Relaxed structures from a DFT study of N on O's site at the threading screw (c-type) dislocation in ZnO (P63mc)

They can include metastable forms and reference structures, such as a clean host or a free molecule. Learned potentials proposed many of the starting structures, and made any amorphous part.

Carriers that the clean core traps (336 O and 336 Zn atoms, charge +2, net moment 1.8 μB), relaxed in r2SCAN:
672
Lattice="17.7143 -19.567 2.6031 20.9673 19.567 -2.603 0 0 10.4225" pbc="T T T"
O 27.647 12.124 -1.489
O 18.045 12.107 -1.398
O 16.452 14.874 -1.387
O 21.231 12.128 -1.267
O 24.444 12.13 -1.298
O 19.614 14.962 -1.16
Zn 14.756 10.241 -1.063
O 22.835 14.953 -1.103
Zn 16.397 7.48 -0.854
Zn 27.696 10.242 -0.913
Zn 16.378 12.986 -0.854
Zn 26.088 7.434 -0.777
Zn 18.006 10.238 -0.792
O 21.214 17.767 -0.837
Zn 19.614 7.438 -0.669
Zn 21.229 10.246 -0.678
Zn 24.464 10.245 -0.718
Zn 26.085 13.043 -0.704
Zn 17.995 4.652 -0.578
Zn 22.854 7.442 -0.644
Zn 22.843 13.046 -0.597
Zn 19.606 13.056 -0.648
Zn 24.494 4.639 -0.535
Zn 21.238 4.652 -0.479
Zn 17.964 15.848 -0.548
Zn 21.216 15.839 -0.405
Zn 19.631 1.879 -0.233
Zn 22.877 1.872 -0.223
O 5.121 4.651 -0.109
O 32.293 1.889 0.012
Zn 24.445 -0.893 0.131
Zn 1.862 0.903 0.095
Zn 5.105 0.893 0.098
Zn 37.287 0.897 0.138
O 8.3 4.771 0.091
Zn 14.608 -0.888 0.197
Zn 8.305 0.848 0.201
O 9.765 2.128 0.183
O 34.026 4.656 0.229
Zn 27.644 -0.846 0.259
Zn 33.947 0.891 0.255
O 9.991 7.455 0.424
Zn 16.35 -3.663 0.524
Zn 6.719 3.668 0.505
O 11.457 -4.64 0.626
Zn 26.055 -3.666 0.558
O 11.643 4.644 0.612
O 11.597 10.257 0.57
O 30.976 -4.645 0.697
O 30.804 4.647 0.711
Zn 30.869 -1.543 0.831
Zn 11.535 1.543 0.764
O 13.214 7.464 0.791
Zn 13.133 -3.59 0.867
Zn 32.479 3.592 0.941
Zn 9.823 3.925 0.935
Zn 8.277 6.578 0.861
O 29.239 7.448 0.919
O 14.81 10.274 0.918
Zn 27.606 -6.575 0.95
Zn 29.156 -3.924 1.009
O 8.278 -4.611 1.097
O 13.438 1.995 1.094
O 14.833 4.694 1.142
O 16.427 7.468 1.125
O 27.629 10.246 1.066
O 16.399 13.11 1.12
Zn 11.564 -6.498 1.247
O 32.774 -1.993 1.16
O 9.953 -1.716 1.21
O 27.626 4.614 1.173
Zn 11.538 6.527 1.224
O 26.028 7.438 1.199
O 18.02 10.282 1.185
Zn 30.868 -6.521 1.329
O 29.297 1.718 1.28
O 19.614 7.438 1.309
O 22.826 7.442 1.337
O 21.219 10.271 1.301
O 24.427 10.272 1.261
O 19.612 13.106 1.331
O 26.034 13.093 1.277
Zn 9.948 -9.321 1.384
O 5.095 -4.614 1.405
O 17.995 4.608 1.402
O 24.441 4.615 1.448
Zn 30.916 6.497 1.354
Zn 13.14 9.337 1.388
O 22.821 13.09 1.381
O 17.986 15.927 1.43
Zn 9.97 -3.695 1.518
O 21.216 4.616 1.501
Zn 29.299 9.314 1.539
Zn 8.345 -6.513 1.617
O 6.705 -1.809 1.584
O 26.051 1.811 1.635
Zn 29.317 3.697 1.594
Zn 14.736 12.137 1.551
O 21.207 15.898 1.573
Zn 32.483 -3.827 1.74
O 3.488 -1.807 1.74
O 35.689 -1.766 1.718
O 16.353 1.769 1.668
O 19.593 1.804 1.749
Zn 13.147 3.832 1.664
Zn 27.692 6.511 1.711
Zn 14.757 6.586 1.658
Zn 16.369 9.348 1.705
O 22.834 1.807 1.759
Zn 26.06 9.31 1.802
Zn 17.971 12.143 1.834
Zn 27.66 12.082 1.75
Zn 16.31 14.962 1.808
Zn 17.976 6.518 1.904
Zn 19.596 9.323 1.889
Zn 22.832 9.324 1.926
Zn 24.446 12.123 1.933
Zn 6.751 -3.743 2.007
Zn 16.339 3.724 2
Zn 21.216 6.523 2.008
Zn 24.455 6.521 1.954
Zn 21.205 12.127 1.963
O 17.929 -0.993 2.088
O 21.205 -0.982 2.079
O 24.47 -0.986 2.12
O 1.861 0.984 2.078
O 5.128 0.986 2.086
O 37.268 0.998 2.122
Zn 26.092 3.743 2.065
Zn 19.564 14.934 2.074
Zn 22.821 14.914 2.126
Zn 3.498 -3.734 2.172
O 14.567 -1.044 2.229
O 8.354 1.01 2.201
Zn 19.589 3.732 2.179
Zn 22.838 3.733 2.194
O 27.694 -1.007 2.259
Zn 8.254 -0.928 2.286
Zn 11.053 -0.646 2.269
Zn 30.398 0.647 2.338
Zn 27.598 0.933 2.345
Zn 14.637 0.961 2.296
O 33.907 1.048 2.286
O 19.578 -14.916 2.437
O 19.579 -3.754 2.367
O 22.835 -3.753 2.39
Zn 5.113 -0.956 2.443
Zn 33.976 -0.958 2.356
Zn 21.182 17.697 2.385
O 16.31 -14.918 2.529
O 16.324 -3.753 2.503
O 26.087 -3.754 2.549
Zn 1.874 -0.947 2.489
Zn 37.307 -0.942 2.492
Zn 17.965 0.946 2.458
Zn 21.212 0.949 2.489
Zn 24.453 0.956 2.477
O 6.749 3.756 2.495
O 17.957 -12.134 2.629
O 21.206 -12.122 2.601
O 19.585 -9.327 2.638
O 17.966 -6.53 2.61
O 21.205 -6.529 2.556
O 24.423 -12.083 2.724
O 22.819 -9.31 2.673
O 24.456 -6.535 2.659
O 11.537 1.117 2.7
O 14.714 -12.116 2.818
O 16.35 -9.339 2.755
O 14.725 -6.57 2.819
Zn 19.573 -1.831 2.8
Zn 22.827 -1.829 2.822
O 30.874 -1.118 2.768
Zn 3.49 1.828 2.804
O 8.348 6.566 2.837
O 26.072 -9.337 2.865
O 27.678 -6.561 2.927
O 13.081 -3.793 2.856
Zn 16.3 -1.809 2.858
Zn 6.711 1.827 2.917
Zn 35.644 1.81 2.906
O 9.948 3.848 2.887
O 32.428 3.796 2.93
Zn 17.962 -15.882 3.011
Zn 21.198 -15.887 2.993
O 13.1 -9.319 3.019
O 29.281 -3.846 2.96
Zn 26.048 -1.824 2.965
O 9.99 9.317 3.022
O 11.467 -12.114 3.128
Zn 17.977 -4.625 3.122
Zn 21.201 -4.626 3.064
Zn 5.095 4.633 3.113
Zn 14.728 -15.901 3.182
Zn 19.59 -13.085 3.181
Zn 22.805 -13.084 3.232
Zn 19.596 -7.447 3.227
O 11.49 -6.506 3.228
Zn 24.427 -4.628 3.153
Zn 9.814 1.92 3.228
O 11.6 6.495 3.206
Zn 16.363 -13.09 3.286
Zn 17.99 -10.279 3.3
Zn 21.2 -10.264 3.264
Zn 22.807 -7.431 3.258
O 30.926 -6.492 3.312
Zn 14.778 -4.675 3.322
Zn 29.15 -1.917 3.295
O 30.846 6.509 3.336
Zn 24.398 -10.235 3.389
O 9.881 -9.31 3.362
Zn 16.394 -7.463 3.35
Zn 26.008 -7.461 3.449
Zn 13.199 -1.933 3.417
Zn 8.249 4.683 3.398
Zn 34.129 4.672 3.395
O 13.207 9.292 3.368
Zn 13.142 -13.072 3.537
Zn 14.768 -10.26 3.487
Zn 27.58 -4.675 3.471
O 9.77 -3.833 3.488
Zn 32.544 1.934 3.484
O 29.244 9.316 3.52
O 14.816 12.111 3.528
Zn 27.642 -10.241 3.647
Zn 13.166 -7.453 3.648
O 8.248 -6.545 3.597
O 13.14 3.586 3.632
O 29.122 3.835 3.565
O 14.789 6.457 3.633
Zn 9.924 7.449 3.642
O 32.47 -3.583 3.707
O 27.606 6.55 3.692
O 16.41 9.286 3.682
O 27.629 12.112 3.729
Zn 11.55 -10.264 3.796
Zn 29.247 -7.433 3.758
Zn 11.546 -4.626 3.823
O 26.02 9.324 3.781
Zn 11.54 10.259 3.804
O 18.021 12.117 3.81
O 16.429 14.949 3.781
Zn 30.805 -4.634 3.949
Zn 11.475 4.643 3.866
Zn 30.897 4.623 3.91
O 18.002 6.463 3.882
O 24.423 6.477 3.935
O 19.619 9.291 3.867
O 22.827 9.304 3.906
O 21.224 12.127 3.944
O 24.435 12.144 3.912
Zn 9.947 -7.456 4.013
O 6.676 -3.646 3.997
O 11.352 -1.367 3.984
O 16.372 3.644 3.977
O 21.217 6.479 3.986
Zn 13.125 7.442 4.038
O 30.701 1.365 4.054
O 26.029 3.647 4.054
Zn 29.303 7.449 4.134
Zn 14.752 10.245 4.149
O 19.612 14.95 4.057
O 22.837 14.957 4.107
O 3.46 -3.671 4.151
O 19.594 3.673 4.157
O 22.814 3.671 4.173
O 8.184 -0.796 4.266
O 14.613 0.84 4.296
O 27.532 0.794 4.326
Zn 14.692 4.611 4.337
Zn 27.683 10.231 4.307
Zn 16.362 13.053 4.32
Zn 8.269 -4.763 4.374
Zn 9.562 -2.143 4.362
Zn 32.114 -1.725 4.421
O 5.055 -0.876 4.422
O 33.947 -0.832 4.355
O 17.939 0.888 4.434
Zn 12.778 1.731 4.353
Zn 28.909 2.14 4.429
Zn 16.353 7.433 4.353
Zn 26.042 7.479 4.441
Zn 17.98 10.241 4.408
O 21.221 17.761 4.367
O 1.84 -0.888 4.468
O 37.271 -0.882 4.469
O 21.19 0.89 4.468
O 24.405 0.874 4.456
Zn 27.618 4.759 4.451
Zn 19.587 7.438 4.537
Zn 21.212 10.245 4.532
Zn 24.443 10.264 4.495
Zn 26.078 13.055 4.508
Zn 5.095 -4.653 4.63
Zn 17.944 4.638 4.635
Zn 22.828 7.449 4.569
Zn 19.594 13.043 4.561
Zn 22.833 13.051 4.615
Zn 21.202 4.655 4.731
Zn 24.442 4.652 4.675
Zn 17.962 15.825 4.673
O 16.352 -1.874 4.846
O 19.601 -1.875 4.782
O 22.866 -1.878 4.804
O 3.519 1.875 4.786
Zn 16.248 1.855 4.8
Zn 21.215 15.835 4.801
Zn 6.669 -1.872 4.904
O 26.162 -1.866 4.949
Zn 35.585 -1.849 4.85
O 6.817 1.862 4.901
O 35.689 1.882 4.895
O 17.955 -15.808 4.991
O 21.211 -15.815 4.974
O 21.227 -4.649 5.045
Zn 3.46 -1.878 4.977
Zn 19.559 1.874 4.97
Zn 22.805 1.877 4.996
Zn 26.013 1.871 4.956
O 17.97 -4.647 5.101
O 24.496 -4.647 5.137
O 5.152 4.642 5.096
O 14.701 -15.812 5.161
O 19.595 -13.035 5.16
O 22.835 -13.029 5.213
O 21.219 -10.236 5.244
O 19.6 -7.442 5.207
O 22.849 -7.431 5.238
O 29.483 -1.888 5.224
O 10.143 1.883 5.157
O 16.344 -13.035 5.265
O 17.986 -10.256 5.278
O 16.383 -7.481 5.328
O 14.791 -4.767 5.302
Zn 17.986 -0.89 5.31
Zn 21.229 -0.901 5.307
Zn 24.486 -0.896 5.349
Zn 1.887 0.903 5.307
Zn 5.145 0.894 5.315
Zn 37.327 0.896 5.343
Zn 17.951 -17.732 5.421
O 24.454 -10.225 5.366
O 26.092 -7.451 5.426
O 27.747 -4.657 5.44
O 13.327 -2.122 5.394
Zn 14.785 -0.844 5.411
Zn 8.488 0.888 5.405
O 8.408 4.65 5.367
O 34.134 4.781 5.376
O 13.108 -12.996 5.512
O 14.732 -10.228 5.465
Zn 27.827 -0.889 5.466
Zn 34.127 0.851 5.471
O 32.672 2.136 5.462
O 13.101 -7.45 5.632
Zn 19.606 -3.677 5.601
Zn 22.843 -3.683 5.619
O 10.004 7.444 5.622
Zn 19.588 -14.939 5.668
O 29.338 -7.457 5.738
Zn 16.371 -3.664 5.715
Zn 6.741 3.663 5.736
Zn 16.359 -14.943 5.767
Zn 21.202 -12.117 5.832
O 11.493 -10.25 5.778
Zn 17.998 -6.48 5.836
Zn 21.214 -6.479 5.79
O 11.449 -4.636 5.822
Zn 26.077 -3.664 5.791
O 11.633 4.641 5.838
O 11.599 10.246 5.784
Zn 17.991 -12.136 5.863
Zn 19.601 -9.301 5.87
Zn 22.811 -9.285 5.911
Zn 24.443 -6.475 5.895
O 30.968 -4.649 5.923
O 30.794 4.651 5.909
Zn 14.781 -12.11 6.038
Zn 24.397 -12.095 5.971
Zn 16.403 -9.332 5.989
O 9.877 -7.453 5.997
Zn 11.557 -1.54 5.976
Zn 30.904 1.548 6.044
O 13.202 7.44 6.014
Zn 26.038 -9.305 6.097
Zn 14.814 -6.576 6.069
Zn 27.663 -6.495 6.146
Zn 13.268 -3.922 6.145
Zn 9.957 3.588 6.078
Zn 8.332 6.494 6.056
O 29.23 7.476 6.117
O 14.81 10.248 6.127
Zn 13.164 -9.323 6.248
Zn 29.293 -3.59 6.153
Zn 32.614 3.931 6.221
O 9.654 -1.987 6.305
O 14.811 4.611 6.31
O 16.411 7.435 6.329
O 27.643 10.289 6.286
O 16.449 13.016 6.3
Zn 11.558 -12.126 6.37
Zn 11.553 -6.521 6.43
O 8.257 -4.686 6.35
O 13.136 1.717 6.425
O 29 1.995 6.373
O 27.605 4.698 6.427
O 26.017 7.475 6.419
O 18.03 10.236 6.386
O 32.475 -1.718 6.492
Zn 11.524 6.497 6.46
Zn 30.902 6.529 6.54
O 19.619 7.426 6.517
O 22.83 7.441 6.549
O 21.228 10.265 6.512
O 24.43 10.286 6.474
O 19.63 13.089 6.542
O 26.052 13.11 6.487
Zn 9.951 -9.327 6.591
Zn 30.856 -6.498 6.567
O 5.093 -4.601 6.611
O 17.996 4.612 6.618
Zn 13.141 9.316 6.597
O 22.836 13.093 6.593
Zn 13.118 3.696 6.73
O 21.225 4.612 6.712
O 24.444 4.611 6.655
Zn 14.754 12.114 6.743
O 18.026 15.92 6.663
Zn 32.454 -3.696 6.806
O 35.72 -1.811 6.846
O 16.384 1.81 6.797
Zn 14.744 6.511 6.831
Zn 29.307 9.339 6.752
O 21.24 15.897 6.781
Zn 8.333 -6.58 6.865
Zn 9.941 -3.827 6.873
O 6.736 -1.764 6.878
O 26.082 1.769 6.928
Zn 16.367 9.317 6.905
O 3.496 -1.8 6.959
O 19.603 1.808 6.952
O 22.845 1.802 6.977
Zn 29.287 3.832 6.951
Zn 27.682 6.587 6.96
Zn 26.07 9.349 7.021
Zn 18.013 12.082 7.046
Zn 17.976 6.521 7.113
Zn 19.612 9.305 7.101
Zn 22.844 9.323 7.138
Zn 24.468 12.138 7.145
Zn 16.439 14.806 7.06
Zn 6.75 -3.719 7.209
Zn 16.339 3.743 7.221
Zn 21.223 6.518 7.22
Zn 24.459 6.519 7.166
Zn 21.228 12.12 7.176
O 17.963 -0.983 7.298
O 21.23 -0.982 7.29
O 24.504 -0.997 7.333
O 1.883 0.984 7.29
O 5.16 0.998 7.299
O 37.3 0.987 7.332
Zn 26.095 3.723 7.266
Zn 19.614 14.914 7.283
Zn 22.855 14.916 7.339
O 17.969 -17.686 7.403
Zn 3.499 -3.729 7.388
O 14.735 -1.008 7.413
O 8.525 1.05 7.438
Zn 19.594 3.734 7.384
Zn 22.846 3.73 7.41
Zn 8.451 -0.956 7.505
O 27.864 -1.048 7.496
Zn 31.375 -0.646 7.549
Zn 12.034 0.648 7.482
Zn 14.835 0.93 7.498
O 34.077 1.009 7.472
O 19.6 -14.916 7.649
O 22.852 -3.759 7.599
O 19.599 -3.75 7.581
Zn 34.174 -0.93 7.556
Zn 27.795 0.96 7.566
Zn 21.252 17.692 7.604
O 16.341 -14.911 7.748
O 16.343 -3.752 7.706
Zn 37.318 -0.954 7.688
Zn 1.877 -0.947 7.7
Zn 5.124 -0.943 7.667
Zn 21.218 0.949 7.7
Zn 24.466 0.944 7.703
Zn 17.978 0.958 7.655
O 6.764 3.755 7.715
O 17.977 -12.129 7.842
O 21.225 -12.128 7.813
O 19.598 -9.329 7.85
O 17.979 -6.53 7.817
O 21.218 -6.535 7.768
O 26.104 -3.755 7.769
O 24.465 -12.127 7.946
O 22.838 -9.325 7.888
O 24.464 -6.534 7.873
O 11.551 -1.114 7.915
O 14.755 -12.069 8.016
O 16.369 -9.324 7.967
O 14.746 -6.559 8.046
Zn 19.602 -1.827 8.016
Zn 22.854 -1.835 8.029
O 30.898 1.118 7.98
Zn 3.516 1.833 8.011
O 8.362 6.569 8.032
O 26.079 -9.344 8.073
O 27.697 -6.573 8.121
O 13.142 -3.843 8.097
O 29.343 -3.795 8.142
Zn 16.379 -1.824 8.128
Zn 26.128 -1.809 8.117
Zn 6.79 1.81 8.068
O 10.01 3.794 8.067
Zn 17.983 -15.883 8.224
Zn 21.22 -15.887 8.203
O 13.106 -9.306 8.228
Zn 35.723 1.828 8.176
O 32.49 3.849 8.172
O 9.984 9.313 8.234
Zn 17.998 -4.628 8.323
Zn 21.22 -4.63 8.275
Zn 5.11 4.623 8.334
Zn 14.748 -15.897 8.373
Zn 19.605 -13.086 8.394
Zn 22.823 -13.094 8.447
O 11.481 -12.098 8.354
Zn 19.607 -7.449 8.438
O 11.491 -6.487 8.414
Zn 24.446 -4.626 8.375
Zn 13.275 -1.917 8.442
O 11.598 6.506 8.442
Zn 16.378 -13.081 8.493
Zn 18.002 -10.277 8.514
Zn 21.212 -10.269 8.476
Zn 22.821 -7.441 8.469
O 30.926 -6.51 8.547
Zn 32.62 1.921 8.506
Zn 8.311 4.673 8.534
O 30.844 6.498 8.522
Zn 24.42 -10.266 8.593
O 9.885 -9.282 8.573
Zn 16.415 -7.458 8.577
Zn 26.025 -7.462 8.645
Zn 14.841 -4.678 8.608
Zn 27.643 -4.672 8.606
Zn 9.89 1.934 8.629
O 13.207 9.305 8.577
Zn 14.785 -10.227 8.703
Zn 29.226 -1.932 8.693
O 13.32 3.834 8.701
Zn 34.19 4.681 8.682
O 29.249 9.301 8.731
O 14.827 12.103 8.726
Zn 13.196 -12.985 8.766
Zn 13.167 -7.439 8.85
O 8.3 -6.451 8.84
O 32.649 -3.836 8.777
O 9.949 -3.582 8.841
O 14.84 6.545 8.812
Zn 27.643 -10.259 8.855
O 29.3 3.586 8.918
O 27.659 6.462 8.934
Zn 9.921 7.447 8.863
O 16.43 9.318 8.886
Zn 11.552 -10.239 9.01
Zn 29.248 -7.445 8.978
Zn 11.542 4.624 9.037
O 26.043 9.295 8.998
Zn 11.536 10.249 9.013
Zn 11.614 -4.638 9.075
Zn 30.873 -4.623 9.121
O 18.023 6.474 9.095
O 24.446 6.466 9.144
O 19.637 9.288 9.081
O 22.839 9.298 9.117
Zn 9.966 -7.433 9.246
O 6.716 -3.64 9.187
O 11.739 1.367 9.199
O 16.413 3.647 9.211
O 26.07 3.644 9.244
Zn 30.964 4.641 9.16
O 21.238 6.476 9.198
Zn 13.141 7.451 9.23
O 31.072 -1.365 9.263
O 3.494 -3.669 9.367
O 19.63 3.672 9.364
O 22.851 3.671 9.388
Zn 29.32 7.438 9.365
Zn 8.396 -4.607 9.546
O 8.472 -0.833 9.505
O 34.239 -0.794 9.536
O 14.909 0.796 9.478
Zn 6.736 -7.425 9.56
Zn 32.864 -2.141 9.639
Zn 10.3 -1.729 9.564
O 5.149 -0.884 9.645
O 27.823 0.835 9.565
O 18.035 0.878 9.635
Zn 29.652 1.731 9.633
Zn 13.53 2.142 9.573
Zn 27.746 4.611 9.622
Zn 14.82 4.761 9.589
O 1.899 -0.888 9.679
O 37.365 -0.873 9.668
O 21.25 0.89 9.679
O 24.5 0.884 9.68
Zn 5.146 -4.634 9.844
Zn 6.839 -1.852 10.01
O 19.572 -1.874 9.998
O 22.836 -1.88 10.011
O 3.489 1.878 9.993
O 16.277 -1.861 10.112
O 26.083 -1.879 10.106
O 6.739 1.879 10.057
Zn 16.421 1.872 10.118
Zn 26.186 1.854 10.062
O 17.968 -15.811 10.205
O 21.221 -15.811 10.182
Zn 3.531 -1.871 10.18
Zn 35.758 -1.869 10.167
O 35.612 1.866 10.161
O 17.939 -4.641 10.306
O 21.206 -4.649 10.256
O 14.717 -15.81 10.364
O 19.592 -13.031 10.373
O 22.831 -13.039 10.425
O 19.58 -7.437 10.418
O 22.829 -7.437 10.447
O 24.464 -4.654 10.355
O 12.957 -1.883 10.37
O 16.345 -13.026 10.474
O 17.968 -10.239 10.493
O 21.208 -10.237 10.455
Zn 17.947 -0.893 10.527
Zn 21.205 -0.901 10.518
Zn 17.977 -17.735 10.636
O 24.437 -10.242 10.569
O 26.049 -7.493 10.624
O 16.34 -7.438 10.553
O 27.638 -4.776 10.587
O 14.684 -4.649 10.577
O 13.125 -13 10.742
O 14.727 -10.219 10.681
O 29.101 -2.13 10.671
O 13.085 -7.442 10.829
Zn 19.585 -3.679 10.81
Zn 22.821 -3.681 10.832
Zn 19.599 -14.935 10.879
Zn 16.376 -14.933 10.968
Zn 21.204 -12.119 11.044
O 11.491 -10.247 10.988
O 29.321 -7.46 10.961
Zn 21.2 -6.48 11
Zn 17.99 -12.123 11.073
Zn 19.594 -9.297 11.082
Zn 22.804 -9.291 11.117
Zn 17.983 -6.472 11.054
Zn 24.425 -6.484 11.099
Zn 24.403 -12.115 11.168
Zn 16.387 -9.298 11.202
O 9.886 -7.443 11.222
Zn 14.793 -12.096 11.264
Zn 26.017 -9.337 11.308
Zn 14.758 -6.495 11.266
Zn 13.158 -9.306 11.461
Zn 11.555 -12.124 11.571
O 17.939 -17.687 12.619
